Relaxed crystal structures

Zr2CuSi4 (Cmcm), relaxed in r2SCAN:
{"group": "Cmcm", "cell": {"a": 3.692, "b": 32.984, "c": 3.678}, "sites": [["Zr", "4c", 0, 0.047, 0.25], ["Zr", "4c", 0, 0.3232, 0.25], ["Cu", "4c", 0, 0.75, 0.25], ["Si", "4c", 0, 0.2043, 0.25], ["Si", "4c", 0, 0.4765, 0.25], ["Si", "4c", 0, 0.6125, 0.25], ["Si", "4c", 0, 0.8872, 0.25]]}

ZrCrSi (Pnma), relaxed in r2SCAN:
{"group": "Pnma", "cell": {"a": 6.721, "b": 3.699, "c": 7.93}, "sites": [["Zr", "4c", 0.0324, 0.25, 0.6709], ["Cr", "4c", 0.131, 0.25, 0.0586], ["Si", "4c", 0.7632, 0.25, 0.1357]]}

ScZr3TiSi3 (P-31m), relaxed in r2SCAN:
{"group": "P-31m", "cell": {"a": 7.872, "c": 5.471}, "sites": [["Sc", "2c", "1/3", "2/3", 0], ["Ti", "2d", "1/3", "2/3", 0.5], ["Zr", "6k", 0.2501, 0, 0.2516], ["Si", "6k", 0.6062, 0, 0.2611]]}

YSc2Zr2Si3 (Cmcm), relaxed in r2SCAN:
{"group": "Cmcm", "cell": {"a": 14.027, "b": 7.997, "c": 5.753}, "sites": [["Sc", "8e", 0.3336, 0, 0], ["Y", "4c", 0, 0.2403, 0.25], ["Zr", "8g", 0.128, 0.8744, 0.25], ["Si", "4c", 0, 0.616, 0.25], ["Si", "8g", 0.3011, 0.6938, 0.25]]}

Sc5Zr5Si6 (Amm2), relaxed in r2SCAN:
{"group": "Amm2", "cell": {"a": 5.64, "b": 13.697, "c": 7.941}, "sites": [["Sc", "8f", 0.2509, 0.3332, 0], ["Sc", "2a", 0, 0, 0.2493], ["Zr", "4d", 0, 0.1244, 0.8742], ["Zr", "2b", 0.5, 0, 0.7502], ["Zr", "4e", 0.5, 0.1243, 0.1232], ["Si", "2a", 0, 0, 0.6093], ["Si", "4d", 0, 0.3054, 0.6948], ["Si", "2b", 0.5, 0, 0.3886], ["Si", "4e", 0.5, 0.3053, 0.3048]]}

Sc7Zr3Si6 (P-62m), relaxed in r2SCAN:
{"group": "P-62m", "cell": {"a": 7.918, "c": 5.704}, "sites": [["Sc", "4h", "1/3", "2/3", 0.2546], ["Sc", "3f", 0.2473, 0, 0], ["Zr", "3g", 0.7541, 0, 0.5], ["Si", "3f", 0.6098, 0, 0], ["Si", "3g", 0.3895, 0, 0.5]]}

Sc7Zr3Si6 (Amm2), relaxed in r2SCAN:
{"group": "Amm2", "cell": {"a": 5.699, "b": 13.715, "c": 7.92}, "sites": [["Sc", "8f", 0.2515, 0.3332, 0], ["Zr", "2a", 0, 0, 0.2491], ["Sc", "4d", 0, 0.1238, 0.8786], ["Sc", "2b", 0.5, 0, 0.7542], ["Zr", "4e", 0.5, 0.123, 0.1257], ["Si", "2a", 0, 0, 0.6088], ["Si", "4d", 0, 0.3049, 0.6956], ["Si", "2b", 0.5, 0, 0.3916], ["Si", "4e", 0.5, 0.3046, 0.3061]]}
